Crystal record: In2ZnSiTe4 (I-42m)

This crystal was modelled from Tl2ZnSiTe4 (I-42m; itself a constructed crystal) by replacing Tl by In.

How was it computed?
The geometry is from r2SCAN (500 eV cutoff) under symmetry constraints. Values from the hybrid HSE06, PBEsol and the machine-learned potential SevenNet-0 follow a separate relaxation.

Computing times, on virtual CPUs of a shared AMD EPYC server
Method | k-points | One run
r2SCAN | 5×5×5 | 54 s on 1 CPU
PBEsol | 5×5×5 | 27 s on 1 CPU
HSE06 | 3×3×3 | 73 s on 1 CPU
SevenNet-0 | n/a | under 1 s on 1 CPU
One run is the wall time to compute the 8-atom cell from scratch, at fixed geometry with those k-points, plus any analysis of its bands, orbitals and charges, which differs between methods. Semilocal runs correct the energies, forces and stresses of HSE06 for a coarse k-mesh, and a single run's time leaves them out.

Spin-orbit coupling is left out of the properties listed below, though the crystal holds Te. The HSE06 k-mesh is coarse, which can put its gap about 0.1 eV off.

Where are the atoms?
{"space_group": "I-42m (No. 121)", "abc_angstrom": [8.526, 8.526, 6.713], "angles": [90, 90, 90], "sites": [["Si", "2b", 0, 0, 0.5], ["Zn", "2a", 0, 0, 0], ["Te", "8i", 0.3346, 0.3346, 0.2342], ["In", "4c", 0, 0.5, 0]]}

Zn has 4 Te at 2.68 Å; Si has 4 Te at 2.54 Å.

What is known of its stability?
At 0 K, r2SCAN finds it unstable, with imaginary vibration at the zone centre (down to 31i cm⁻¹).

What does the calculation predict?
Method | Band gap (eV) | Formation energy (eV/atom) | Volume per atom (Å³)
r2SCAN | 0.03 | −0.262 | 30.50
HSE06 | 0.19 | −0.280 | 30.42
PBEsol | 0.00 | −0.181 | 28.09
SevenNet-0 | n/a | −0.246 | 31.19